Relaxed crystal structures

YNi2 (P63/mmc), relaxed in r2SCAN:
{"group": "P6_3/mmc", "cell": {"a": 5.061, "c": 8.202}, "sites": [["Y", "4f", "1/3", "2/3", 0.0623], ["Ni", "2a", 0, 0, 0], ["Ni", "6h", 0.8357, 0.6714, 0.25]]}

YNi2 (Cmcm), relaxed in r2SCAN:
{"group": "Cmcm", "cell": {"a": 3.951, "b": 9.363, "c": 5.162}, "sites": [["Y", "4c", 0, 0.3001, 0.25], ["Ni", "4a", 0, 0, 0], ["Ni", "4c", 0, 0.5797, 0.25]]}
